Relaxed structures from a DFT study of these cases:
- the reaction SiMe3(NMe2) → SiMe3* + NMe2* (SiMe3(NMe2) = (dimethylamino)trimethylsilane) on bare TiN(100)
- the reaction SiMe3(NMe2) → C5H14NSi* + H* (by C-H scission, on the surface's metal atoms; SiMe3(NMe2) = (dimethylamino)trimethylsilane) on bare TiN(100)
- the reaction SiMe3(NMe2) → C5H14NSi* + H* (by C-H scission, with the H going to the surface's N; SiMe3(NMe2) = (dimethylamino)trimethylsilane) on bare TiN(100)
- (dimethylamino)trimethylsilane adsorbed on bare TiN(100)

They can include metastable forms and reference structures, such as a clean host or a free molecule. Learned potentials proposed many of the starting structures, and made any amorphous part.

A slab (C5H15N53SiTi52), relaxed in r2SCAN+rVV10 with the first 52 atoms held:
126
Lattice="10.77 0 0 0 10.77 0 0 0 27.5" pbc="T T F"
N 0 0 6
Ti 2.071 0.414 6
N 4.142 0.828 6
Ti 6.214 1.243 6
N 8.285 1.657 6
Ti 10.356 2.071 6
N 1.657 2.485 6
Ti 3.728 2.9 6
N 5.799 3.314 6
Ti 7.87 3.728 6
N 9.942 4.142 6
Ti 1.243 4.557 6
N 3.314 4.971 6
Ti 5.385 5.385 6
N 7.456 5.799 6
Ti 9.527 6.214 6
N 0.828 6.628 6
Ti 2.9 7.042 6
N 4.971 7.456 6
Ti 7.042 7.87 6
N 9.113 8.285 6
Ti 0.414 8.699 6
N 2.485 9.113 6
Ti 4.557 9.527 6
N 6.628 9.942 6
Ti 8.699 10.356 6
Ti 0 0 8.112
N 2.071 0.414 8.112
Ti 4.142 0.828 8.112
N 6.214 1.243 8.112
Ti 8.285 1.657 8.112
N 10.356 2.071 8.112
Ti 1.657 2.485 8.112
N 3.728 2.9 8.112
Ti 5.799 3.314 8.112
N 7.87 3.728 8.112
Ti 9.942 4.142 8.112
N 1.243 4.557 8.112
Ti 3.314 4.971 8.112
N 5.385 5.385 8.112
Ti 7.456 5.799 8.112
N 9.527 6.214 8.112
Ti 0.828 6.628 8.112
N 2.9 7.042 8.112
Ti 4.971 7.456 8.112
N 7.042 7.87 8.112
Ti 9.113 8.285 8.112
N 0.414 8.699 8.112
Ti 2.485 9.113 8.112
N 4.557 9.527 8.112
Ti 6.628 9.942 8.112
N 8.699 10.356 8.112
Ti 2.071 0.415 10.225
N 4.142 0.828 10.24
Ti 6.212 1.247 10.225
N 8.284 1.659 10.239
Ti 10.355 2.071 10.227
N 1.656 2.487 10.239
Ti 3.727 2.903 10.225
N 5.799 3.317 10.236
Ti 7.867 3.747 10.232
N 9.94 4.144 10.236
Ti 1.239 4.558 10.224
N 3.317 4.973 10.241
Ti 5.402 5.393 10.245
Ti 9.509 6.215 10.243
N 0.826 6.627 10.242
Ti 2.907 7.043 10.229
N 4.974 7.456 10.239
Ti 7.046 7.851 10.248
N 9.112 8.282 10.238
Ti 0.411 8.695 10.23
N 2.485 9.113 10.241
Ti 4.559 9.523 10.227
N 6.629 9.938 10.236
Ti 8.7 10.346 10.225
N 0 10.769 10.24
N 7.457 5.799 10.257
Ti 0.001 0.001 12.235
Ti 4.141 0.83 12.234
Ti 8.286 1.653 12.226
Ti 1.658 2.484 12.235
Ti 5.792 3.307 12.23
Ti 9.95 4.14 12.23
Ti 3.307 4.969 12.232
Ti 0.835 6.63 12.232
Ti 4.969 7.464 12.247
Ti 9.113 8.29 12.247
Ti 2.483 9.114 12.235
Ti 6.625 9.953 12.222
Ti 7.459 5.786 12.34
N 2.071 0.416 12.392
N 6.214 1.243 12.397
N 10.357 2.07 12.396
N 3.726 2.9 12.396
N 7.874 3.713 12.362
N 1.244 4.557 12.396
N 5.376 5.38 12.385
N 9.538 6.213 12.385
N 2.897 7.043 12.396
N 7.04 7.878 12.391
N 0.418 8.702 12.396
N 4.556 9.534 12.389
N 8.698 10.361 12.387
H 4.956 6.865 14.649
H 6.736 3.537 14.682
H 8.995 3.99 14.679
H 9.359 7.749 14.651
H 5.472 8.563 14.729
H 8.225 9.114 14.723
N 7.521 5.482 14.848
H 5.514 4.8 14.94
H 9.637 5.626 14.941
C 6.514 4.47 15.216
C 8.841 4.936 15.215
C 5.478 7.61 15.264
C 8.587 8.236 15.262
Si 7.211 7.036 15.687
H 4.87 7.737 16.164
H 9.096 8.591 16.162
H 6.539 4.239 16.289
H 8.906 4.711 16.288
C 7.269 6.756 17.541
H 6.511 6.051 17.888
H 8.244 6.406 17.886
H 7.074 7.709 18.042

A slab (C5H15N53SiTi52), relaxed in r2SCAN+rVV10 with the first 52 atoms held:
126
Lattice="10.77 0 0 0 10.77 0 0 0 27.5" pbc="T T F"
N 0 0 6
Ti 2.071 0.414 6
N 4.142 0.828 6
Ti 6.214 1.243 6
N 8.285 1.657 6
Ti 10.356 2.071 6
N 1.657 2.485 6
Ti 3.728 2.9 6
N 5.799 3.314 6
Ti 7.87 3.728 6
N 9.942 4.142 6
Ti 1.243 4.557 6
N 3.314 4.971 6
Ti 5.385 5.385 6
N 7.456 5.799 6
Ti 9.527 6.214 6
N 0.828 6.628 6
Ti 2.9 7.042 6
N 4.971 7.456 6
Ti 7.042 7.87 6
N 9.113 8.285 6
Ti 0.414 8.699 6
N 2.485 9.113 6
Ti 4.557 9.527 6
N 6.628 9.942 6
Ti 8.699 10.356 6
Ti 0 0 8.112
N 2.071 0.414 8.112
Ti 4.142 0.828 8.112
N 6.214 1.243 8.112
Ti 8.285 1.657 8.112
N 10.356 2.071 8.112
Ti 1.657 2.485 8.112
N 3.728 2.9 8.112
Ti 5.799 3.314 8.112
N 7.87 3.728 8.112
Ti 9.942 4.142 8.112
N 1.243 4.557 8.112
Ti 3.314 4.971 8.112
N 5.385 5.385 8.112
Ti 7.456 5.799 8.112
N 9.527 6.214 8.112
Ti 0.828 6.628 8.112
N 2.9 7.042 8.112
Ti 4.971 7.456 8.112
N 7.042 7.87 8.112
Ti 9.113 8.285 8.112
N 0.414 8.699 8.112
Ti 2.485 9.113 8.112
N 4.557 9.527 8.112
Ti 6.628 9.942 8.112
N 8.699 10.356 8.112
Ti 2.067 0.412 10.23
N 4.143 0.828 10.241
Ti 6.217 1.238 10.228
N 8.286 1.654 10.236
Ti 10.357 2.063 10.225
N 1.657 2.485 10.24
Ti 3.728 2.9 10.225
N 5.799 3.314 10.24
Ti 7.869 3.733 10.224
N 9.94 4.145 10.239
Ti 1.242 4.557 10.226
N 3.313 4.972 10.239
Ti 5.385 5.389 10.225
N 7.456 5.802 10.235
Ti 9.525 6.232 10.232
N 0.828 6.63 10.236
Ti 2.896 7.044 10.224
N 4.974 7.459 10.241
Ti 7.058 7.879 10.244
Ti 0.395 8.701 10.243
N 2.482 9.113 10.242
Ti 4.564 9.529 10.229
N 6.63 9.941 10.238
Ti 8.701 10.337 10.248
N 10.768 10.768 10.238
N 9.112 8.284 10.257
Ti 10.768 0.006 12.246
Ti 4.14 0.83 12.235
Ti 8.283 1.669 12.222
Ti 1.658 2.488 12.235
Ti 5.798 3.315 12.234
Ti 9.943 4.138 12.226
Ti 3.315 4.971 12.235
Ti 7.45 5.792 12.23
Ti 0.837 6.626 12.23
Ti 4.963 7.455 12.231
Ti 2.492 9.116 12.232
Ti 6.626 9.949 12.248
Ti 9.115 8.272 12.34
N 2.074 0.418 12.396
N 6.212 1.25 12.388
N 10.354 2.076 12.388
N 3.728 2.901 12.393
N 7.87 3.728 12.397
N 1.243 4.556 12.396
N 5.382 5.385 12.396
N 9.531 6.199 12.362
N 2.9 7.043 12.396
N 7.033 7.866 12.385
N 0.424 8.699 12.386
N 4.553 9.529 12.396
N 8.697 10.363 12.391
H 6.591 9.328 14.647
H 0.213 10.247 14.648
H 7.11 0.257 14.69
H 8.402 6.015 14.677
H 10.658 6.486 14.686
H 9.858 0.845 14.768
N 9.171 7.967 14.848
H 7.169 7.268 14.939
H 0.515 8.129 14.945
C 8.172 6.944 15.213
C 10.495 7.432 15.219
C 7.113 10.086 15.246
C 10.22 10.721 15.28
Si 8.843 9.517 15.687
H 6.503 10.235 16.141
H 10.74 0.278 16.184
H 8.199 6.712 16.286
H 10.56 7.21 16.293
C 8.877 9.232 17.542
H 8.105 8.536 17.876
H 9.842 8.868 17.898
H 8.688 10.186 18.043

A slab (C5H15N53SiTi52), relaxed in r2SCAN+rVV10 with the first 52 atoms held:
126
Lattice="10.77 0 0 0 10.77 0 0 0 27.5" pbc="T T F"
N 0 0 6
Ti 2.071 0.414 6
N 4.142 0.828 6
Ti 6.214 1.243 6
N 8.285 1.657 6
Ti 10.356 2.071 6
N 1.657 2.485 6
Ti 3.728 2.9 6
N 5.799 3.314 6
Ti 7.87 3.728 6
N 9.942 4.142 6
Ti 1.243 4.557 6
N 3.314 4.971 6
Ti 5.385 5.385 6
N 7.456 5.799 6
Ti 9.527 6.214 6
N 0.828 6.628 6
Ti 2.9 7.042 6
N 4.971 7.456 6
Ti 7.042 7.87 6
N 9.113 8.285 6
Ti 0.414 8.699 6
N 2.485 9.113 6
Ti 4.557 9.527 6
N 6.628 9.942 6
Ti 8.699 10.356 6
Ti 0 0 8.112
N 2.071 0.414 8.112
Ti 4.142 0.828 8.112
N 6.214 1.243 8.112
Ti 8.285 1.657 8.112
N 10.356 2.071 8.112
Ti 1.657 2.485 8.112
N 3.728 2.9 8.112
Ti 5.799 3.314 8.112
N 7.87 3.728 8.112
Ti 9.942 4.142 8.112
N 1.243 4.557 8.112
Ti 3.314 4.971 8.112
N 5.385 5.385 8.112
Ti 7.456 5.799 8.112
N 9.527 6.214 8.112
Ti 0.828 6.628 8.112
N 2.9 7.042 8.112
Ti 4.971 7.456 8.112
N 7.042 7.87 8.112
Ti 9.113 8.285 8.112
N 0.414 8.699 8.112
Ti 2.485 9.113 8.112
N 4.557 9.527 8.112
Ti 6.628 9.942 8.112
N 8.699 10.356 8.112
N 10.769 -0.001 10.239
Ti 2.081 0.415 10.225
N 4.145 0.827 10.238
Ti 6.212 1.224 10.244
N 8.283 1.655 10.236
Ti 10.355 2.07 10.226
N 1.658 2.485 10.24
Ti 3.73 2.896 10.23
N 5.799 3.312 10.242
Ti 7.869 3.724 10.224
N 9.941 4.142 10.239
Ti 1.243 4.557 10.225
N 3.314 4.971 10.241
Ti 5.383 5.393 10.228
N 7.454 5.802 10.241
Ti 9.524 6.213 10.225
N 0.828 6.628 10.24
Ti 2.904 7.044 10.227
N 4.971 7.459 10.238
Ti 7.034 7.886 10.244
N 9.11 8.284 10.236
Ti 0.409 8.698 10.225
N 2.488 9.114 10.236
Ti 4.576 9.53 10.247
Ti 8.681 10.353 10.231
N 6.628 9.942 10.257
Ti 0.004 0.002 12.226
Ti 4.136 0.828 12.247
Ti 8.288 1.666 12.231
Ti 1.655 2.487 12.234
Ti 5.797 3.32 12.232
Ti 9.942 4.143 12.235
Ti 3.312 4.969 12.235
Ti 7.458 5.792 12.231
Ti 0.827 6.626 12.234
Ti 4.964 7.454 12.247
Ti 9.12 8.278 12.231
Ti 2.474 9.11 12.222
Ti 6.64 9.945 12.34
N 2.066 0.413 12.388
N 6.214 1.253 12.385
N 10.357 2.072 12.396
N 3.725 2.903 12.395
N 7.87 3.729 12.396
N 1.242 4.556 12.392
N 5.384 5.382 12.396
N 9.527 6.211 12.396
N 2.893 7.041 12.389
N 7.047 7.861 12.385
N 0.414 8.699 12.397
N 4.55 9.526 12.391
N 8.714 10.359 12.361
H 5.554 7.446 14.648
H 8.442 0.707 14.679
H 4.682 1.084 14.659
H 3.857 7.964 14.741
H 8.889 9.217 14.682
H 3.32 10.715 14.713
N 6.945 10.008 14.848
H 6.807 1.353 14.937
H 7.622 7.998 14.943
C 7.495 0.557 15.213
C 7.956 8.998 15.216
C 4.193 0.307 15.262
C 4.814 7.969 15.269
Si 5.392 9.701 15.688
H 3.828 0.809 16.161
H 4.694 7.36 16.169
H 7.718 0.623 16.287
H 8.187 9.025 16.29
C 5.673 9.763 17.543
H 6.383 9.009 17.889
H 6.018 10.741 17.886
H 4.722 9.563 18.045

A slab (C5H15N53SiTi52), relaxed in r2SCAN+rVV10 with the first 52 atoms held:
126
Lattice="10.77 0 0 0 10.77 0 0 0 27.5" pbc="T T F"
N 0 0 6
Ti 2.071 0.414 6
N 4.142 0.828 6
Ti 6.214 1.243 6
N 8.285 1.657 6
Ti 10.356 2.071 6
N 1.657 2.485 6
Ti 3.728 2.9 6
N 5.799 3.314 6
Ti 7.87 3.728 6
N 9.942 4.142 6
Ti 1.243 4.557 6
N 3.314 4.971 6
Ti 5.385 5.385 6
N 7.456 5.799 6
Ti 9.527 6.214 6
N 0.828 6.628 6
Ti 2.9 7.042 6
N 4.971 7.456 6
Ti 7.042 7.87 6
N 9.113 8.285 6
Ti 0.414 8.699 6
N 2.485 9.113 6
Ti 4.557 9.527 6
N 6.628 9.942 6
Ti 8.699 10.356 6
Ti 0 0 8.112
N 2.071 0.414 8.112
Ti 4.142 0.828 8.112
N 6.214 1.243 8.112
Ti 8.285 1.657 8.112
N 10.356 2.071 8.112
Ti 1.657 2.485 8.112
N 3.728 2.9 8.112
Ti 5.799 3.314 8.112
N 7.87 3.728 8.112
Ti 9.942 4.142 8.112
N 1.243 4.557 8.112
Ti 3.314 4.971 8.112
N 5.385 5.385 8.112
Ti 7.456 5.799 8.112
N 9.527 6.214 8.112
Ti 0.828 6.628 8.112
N 2.9 7.042 8.112
Ti 4.971 7.456 8.112
N 7.042 7.87 8.112
Ti 9.113 8.285 8.112
N 0.414 8.699 8.112
Ti 2.485 9.113 8.112
N 4.557 9.527 8.112
Ti 6.628 9.942 8.112
N 8.699 10.356 8.112
Ti 2.071 0.406 10.233
N 4.141 0.828 10.241
Ti 6.213 1.242 10.226
N 8.285 1.658 10.24
Ti 10.356 2.072 10.227
N 1.657 2.485 10.243
Ti 3.727 2.897 10.224
N 5.799 3.314 10.24
Ti 7.87 3.73 10.226
N 9.942 4.142 10.241
Ti 1.243 4.565 10.23
N 3.314 4.971 10.242
Ti 5.385 5.384 10.225
N 7.457 5.8 10.241
Ti 9.534 6.215 10.232
N 0.829 6.628 10.241
Ti 2.891 7.048 10.24
N 4.969 7.455 10.241
Ti 7.042 7.87 10.223
N 9.115 8.285 10.238
Ti 0.423 8.693 10.24
N 2.486 9.113 10.24
Ti 4.55 9.526 10.23
N 6.627 9.941 10.241
Ti 8.701 10.357 10.225
N 0.001 10.769 10.241
Ti 10.765 0.004 12.236
Ti 4.144 0.831 12.237
Ti 8.283 1.658 12.236
Ti 1.657 2.486 12.237
Ti 5.8 3.314 12.236
Ti 9.941 4.14 12.237
Ti 3.318 4.967 12.235
Ti 7.456 5.798 12.236
Ti 4.977 7.454 12.234
Ti 9.106 8.287 12.23
Ti 6.627 9.942 12.235
Ti 0.827 6.623 12.258
Ti 2.491 9.115 12.261
N 2.07 0.421 12.386
N 6.214 1.243 12.393
N 10.354 2.072 12.393
N 3.729 2.9 12.393
N 7.87 3.728 12.392
N 1.244 4.551 12.388
N 5.387 5.383 12.392
N 9.521 6.213 12.387
N 2.906 7.037 12.392
N 7.041 7.871 12.392
N 0.409 8.702 12.387
N 4.563 9.529 12.384
N 8.697 10.357 12.389
H 0.013 6.964 14.606
H 1.948 9.728 14.555
H 1.613 6.205 14.831
H 3.225 8.487 14.752
H 9.975 9.055 14.855
C 0.766 6.67 15.347
C 2.524 9.139 15.283
H 10.243 10.684 15.484
C 9.922 9.663 15.762
H 3.116 9.861 15.854
H 0.297 5.905 15.971
H 8.869 9.725 16.062
Si 1.343 8.142 16.351
N 10.733 9.083 16.811
H 3.028 6.863 17.594
H 0.302 0.121 17.888
C 2.231 7.553 17.882
C 10.69 9.867 18.029
H 2.695 8.371 18.437
H 9.658 9.952 18.388
H 1.56 7.02 18.558
H 0.506 9.392 18.814

A slab (C5H15N53SiTi52), relaxed in r2SCAN+rVV10 with the first 52 atoms held:
126
Lattice="10.77 0 0 0 10.77 0 0 0 27.5" pbc="T T F"
N 0 0 6
Ti 2.071 0.414 6
N 4.142 0.828 6
Ti 6.214 1.243 6
N 8.285 1.657 6
Ti 10.356 2.071 6
N 1.657 2.485 6
Ti 3.728 2.9 6
N 5.799 3.314 6
Ti 7.87 3.728 6
N 9.942 4.142 6
Ti 1.243 4.557 6
N 3.314 4.971 6
Ti 5.385 5.385 6
N 7.456 5.799 6
Ti 9.527 6.214 6
N 0.828 6.628 6
Ti 2.9 7.042 6
N 4.971 7.456 6
Ti 7.042 7.87 6
N 9.113 8.285 6
Ti 0.414 8.699 6
N 2.485 9.113 6
Ti 4.557 9.527 6
N 6.628 9.942 6
Ti 8.699 10.356 6
Ti 0 0 8.112
N 2.071 0.414 8.112
Ti 4.142 0.828 8.112
N 6.214 1.243 8.112
Ti 8.285 1.657 8.112
N 10.356 2.071 8.112
Ti 1.657 2.485 8.112
N 3.728 2.9 8.112
Ti 5.799 3.314 8.112
N 7.87 3.728 8.112
Ti 9.942 4.142 8.112
N 1.243 4.557 8.112
Ti 3.314 4.971 8.112
N 5.385 5.385 8.112
Ti 7.456 5.799 8.112
N 9.527 6.214 8.112
Ti 0.828 6.628 8.112
N 2.9 7.042 8.112
Ti 4.971 7.456 8.112
N 7.042 7.87 8.112
Ti 9.113 8.285 8.112
N 0.414 8.699 8.112
Ti 2.485 9.113 8.112
N 4.557 9.527 8.112
Ti 6.628 9.942 8.112
N 8.699 10.356 8.112
Ti 2.072 0.405 10.225
N 4.142 0.827 10.24
Ti 6.213 1.243 10.226
N 8.285 1.657 10.24
Ti 10.356 2.076 10.224
N 1.657 2.487 10.239
Ti 3.727 2.9 10.226
N 5.799 3.315 10.24
Ti 7.87 3.732 10.225
N 9.941 4.146 10.236
Ti 1.24 4.574 10.231
N 3.312 4.972 10.236
Ti 5.381 5.386 10.224
N 7.458 5.801 10.241
Ti 9.542 6.222 10.244
Ti 2.882 7.043 10.244
N 4.969 7.456 10.242
Ti 7.05 7.872 10.229
N 9.116 8.284 10.239
Ti 0.418 8.68 10.247
N 2.484 9.11 10.239
Ti 4.552 9.525 10.23
N 6.627 9.941 10.241
Ti 8.701 10.351 10.228
N 0.001 10.767 10.235
N 0.828 6.627 10.257
Ti 10.767 0.012 12.221
Ti 4.143 0.831 12.235
Ti 8.283 1.658 12.233
Ti 1.659 2.481 12.226
Ti 5.801 3.313 12.235
Ti 9.935 4.136 12.231
Ti 3.323 4.968 12.231
Ti 7.449 5.798 12.231
Ti 4.978 7.458 12.232
Ti 9.111 8.292 12.247
Ti 2.484 9.119 12.249
Ti 6.625 9.943 12.235
Ti 0.832 6.615 12.341
N 2.069 0.419 12.388
N 6.213 1.244 12.393
N 10.355 2.071 12.397
N 3.729 2.898 12.396
N 7.868 3.728 12.395
N 1.246 4.542 12.361
N 5.386 5.386 12.396
N 9.518 6.209 12.385
N 2.91 7.041 12.385
N 7.039 7.872 12.396
N 0.412 8.706 12.39
N 4.56 9.53 12.396
N 8.698 10.363 12.389
H 0.106 4.369 14.681
H 2.367 4.813 14.68
H 9.103 7.699 14.659
H 2.768 8.589 14.702
H 9.62 9.395 14.748
H 1.59 9.919 14.671
N 0.899 6.311 14.847
H 9.659 5.635 14.946
H 3.015 6.448 14.933
C 10.659 5.301 15.217
C 2.218 5.761 15.212
C 9.628 8.439 15.277
C 1.957 9.075 15.261
Si 0.594 7.864 15.689
H 9.025 8.56 16.18
H 2.418 9.487 16.163
H 10.687 5.069 16.29
H 2.285 5.54 16.286
C 0.664 7.583 17.543
H 10.69 6.865 17.894
H 1.647 7.249 17.883
H 0.457 8.532 18.045

A slab (C5H15N53SiTi52), relaxed in r2SCAN+rVV10 with the first 52 atoms held:
126
Lattice="10.77 0 0 0 10.77 0 0 0 27.5" pbc="T T F"
N 0 0 6
Ti 2.071 0.414 6
N 4.142 0.828 6
Ti 6.214 1.243 6
N 8.285 1.657 6
Ti 10.356 2.071 6
N 1.657 2.485 6
Ti 3.728 2.9 6
N 5.799 3.314 6
Ti 7.87 3.728 6
N 9.942 4.142 6
Ti 1.243 4.557 6
N 3.314 4.971 6
Ti 5.385 5.385 6
N 7.456 5.799 6
Ti 9.527 6.214 6
N 0.828 6.628 6
Ti 2.9 7.042 6
N 4.971 7.456 6
Ti 7.042 7.87 6
N 9.113 8.285 6
Ti 0.414 8.699 6
N 2.485 9.113 6
Ti 4.557 9.527 6
N 6.628 9.942 6
Ti 8.699 10.356 6
Ti 0 0 8.112
N 2.071 0.414 8.112
Ti 4.142 0.828 8.112
N 6.214 1.243 8.112
Ti 8.285 1.657 8.112
N 10.356 2.071 8.112
Ti 1.657 2.485 8.112
N 3.728 2.9 8.112
Ti 5.799 3.314 8.112
N 7.87 3.728 8.112
Ti 9.942 4.142 8.112
N 1.243 4.557 8.112
Ti 3.314 4.971 8.112
N 5.385 5.385 8.112
Ti 7.456 5.799 8.112
N 9.527 6.214 8.112
Ti 0.828 6.628 8.112
N 2.9 7.042 8.112
Ti 4.971 7.456 8.112
N 7.042 7.87 8.112
Ti 9.113 8.285 8.112
N 0.414 8.699 8.112
Ti 2.485 9.113 8.112
N 4.557 9.527 8.112
Ti 6.628 9.942 8.112
N 8.699 10.356 8.112
Ti 2.072 0.404 10.226
N 4.142 0.828 10.24
Ti 6.214 1.243 10.225
N 8.285 1.657 10.24
Ti 10.355 2.076 10.224
N 1.656 2.487 10.239
Ti 3.727 2.9 10.226
N 5.799 3.315 10.239
Ti 7.87 3.732 10.225
N 9.941 4.145 10.236
Ti 1.24 4.575 10.231
N 3.312 4.973 10.236
Ti 5.381 5.386 10.224
N 7.459 5.802 10.241
Ti 9.543 6.221 10.244
Ti 2.881 7.043 10.244
N 4.969 7.456 10.242
Ti 7.05 7.872 10.228
N 9.116 8.284 10.238
Ti 0.417 8.68 10.248
N 2.484 9.11 10.238
Ti 4.552 9.525 10.23
N 6.628 9.941 10.241
Ti 8.702 10.351 10.227
N 0.001 10.767 10.236
N 0.828 6.627 10.256
Ti 10.768 0.011 12.222
Ti 4.144 0.831 12.235
Ti 8.283 1.658 12.234
Ti 1.659 2.481 12.226
Ti 5.8 3.314 12.235
Ti 9.935 4.136 12.23
Ti 3.323 4.968 12.231
Ti 7.449 5.797 12.231
Ti 4.978 7.458 12.232
Ti 9.111 8.291 12.248
Ti 2.485 9.119 12.246
Ti 6.625 9.943 12.235
Ti 0.83 6.615 12.34
N 2.07 0.419 12.388
N 6.213 1.244 12.392
N 10.356 2.071 12.397
N 3.729 2.899 12.396
N 7.868 3.728 12.396
N 1.246 4.542 12.362
N 5.386 5.386 12.396
N 9.518 6.209 12.385
N 2.91 7.041 12.386
N 7.039 7.872 12.396
N 0.412 8.706 12.391
N 4.56 9.53 12.396
N 8.698 10.363 12.389
H 2.707 8.577 14.641
H 0.106 4.362 14.68
H 2.364 4.82 14.684
H 9.078 7.687 14.662
H 9.613 9.381 14.698
H 1.591 9.953 14.765
H 9.651 5.622 14.94
N 0.886 6.309 14.85
H 3.002 6.458 14.945
C 10.651 5.293 15.215
C 2.207 5.765 15.219
C 9.611 8.441 15.256
C 1.951 9.056 15.276
Si 0.569 7.861 15.689
H 9.007 8.597 16.155
H 2.479 9.381 16.177
H 10.676 5.061 16.289
H 2.273 5.542 16.292
C 0.609 7.576 17.544
H 10.603 6.886 17.882
H 1.573 7.203 17.896
H 0.431 8.531 18.046

A slab (C5H15N53SiTi52), relaxed in r2SCAN+rVV10 with the first 52 atoms held:
126
Lattice="10.77 0 0 0 10.77 0 0 0 27.5" pbc="T T F"
N 0 0 6
Ti 2.071 0.414 6
N 4.142 0.828 6
Ti 6.214 1.243 6
N 8.285 1.657 6
Ti 10.356 2.071 6
N 1.657 2.485 6
Ti 3.728 2.9 6
N 5.799 3.314 6
Ti 7.87 3.728 6
N 9.942 4.142 6
Ti 1.243 4.557 6
N 3.314 4.971 6
Ti 5.385 5.385 6
N 7.456 5.799 6
Ti 9.527 6.214 6
N 0.828 6.628 6
Ti 2.9 7.042 6
N 4.971 7.456 6
Ti 7.042 7.87 6
N 9.113 8.285 6
Ti 0.414 8.699 6
N 2.485 9.113 6
Ti 4.557 9.527 6
N 6.628 9.942 6
Ti 8.699 10.356 6
Ti 0 0 8.112
N 2.071 0.414 8.112
Ti 4.142 0.828 8.112
N 6.214 1.243 8.112
Ti 8.285 1.657 8.112
N 10.356 2.071 8.112
Ti 1.657 2.485 8.112
N 3.728 2.9 8.112
Ti 5.799 3.314 8.112
N 7.87 3.728 8.112
Ti 9.942 4.142 8.112
N 1.243 4.557 8.112
Ti 3.314 4.971 8.112
N 5.385 5.385 8.112
Ti 7.456 5.799 8.112
N 9.527 6.214 8.112
Ti 0.828 6.628 8.112
N 2.9 7.042 8.112
Ti 4.971 7.456 8.112
N 7.042 7.87 8.112
Ti 9.113 8.285 8.112
N 0.414 8.699 8.112
Ti 2.485 9.113 8.112
N 4.557 9.527 8.112
Ti 6.628 9.942 8.112
N 8.699 10.356 8.112
N 0.001 0.002 10.234
Ti 2.068 0.421 10.218
N 4.14 0.83 10.239
Ti 6.208 1.26 10.223
N 8.283 1.659 10.238
Ti 10.355 2.071 10.219
N 1.662 2.488 10.23
Ti 3.749 2.924 10.244
Ti 7.836 3.723 10.229
N 9.941 4.142 10.234
Ti 1.269 4.56 10.231
Ti 5.377 5.359 10.247
N 7.455 5.797 10.234
Ti 9.528 6.216 10.224
N 0.832 6.629 10.235
Ti 2.913 7.021 10.243
N 4.974 7.449 10.241
Ti 7.037 7.865 10.227
N 9.114 8.288 10.234
Ti 0.418 8.703 10.216
N 2.487 9.111 10.238
Ti 4.557 9.52 10.231
N 6.627 9.945 10.235
Ti 8.701 10.359 10.217
N 5.797 3.31 10.267
N 3.317 4.97 10.26
Ti 0 0.001 12.23
Ti 4.126 0.798 12.229
Ti 8.309 1.659 12.233
Ti 1.646 2.461 12.226
Ti 9.959 4.135 12.219
Ti 7.563 5.826 12.214
Ti 0.802 6.646 12.23
Ti 4.966 7.553 12.236
Ti 9.116 8.307 12.228
Ti 2.47 9.12 12.23
Ti 6.639 9.961 12.228
Ti 3.196 4.954 12.342
N 2.066 0.412 12.393
N 6.219 1.23 12.402
N 10.352 2.067 12.392
N 3.718 2.885 12.352
Ti 5.807 3.187 12.419
N 7.882 3.737 12.362
N 1.218 4.553 12.371
N 5.386 5.444 12.415
N 9.536 6.222 12.405
N 2.893 7.051 12.39
N 7.05 7.877 12.387
N 0.413 8.707 12.39
N 4.553 9.535 12.41
N 8.705 10.359 12.387
H 5.514 5.092 13.381
H 1.398 3.381 14.581
C 5.725 3.516 14.691
H 4.707 7.086 14.731
H 2.998 2.605 14.788
N 3.021 4.72 14.802
H 1.157 5.7 14.833
H 5.443 2.499 14.999
H 6.762 3.659 15.026
C 2.364 3.434 15.103
H 2.553 6.77 15.061
H 6.331 6.563 15.198
C 2.144 5.791 15.305
C 5.273 6.502 15.468
Si 4.662 4.716 15.579
H 2.148 3.329 16.174
H 1.99 5.722 16.391
H 5.151 7.019 16.423
C 4.436 4.34 17.407
H 4.144 3.303 17.582
H 5.396 4.49 17.907
H 3.709 4.991 17.9
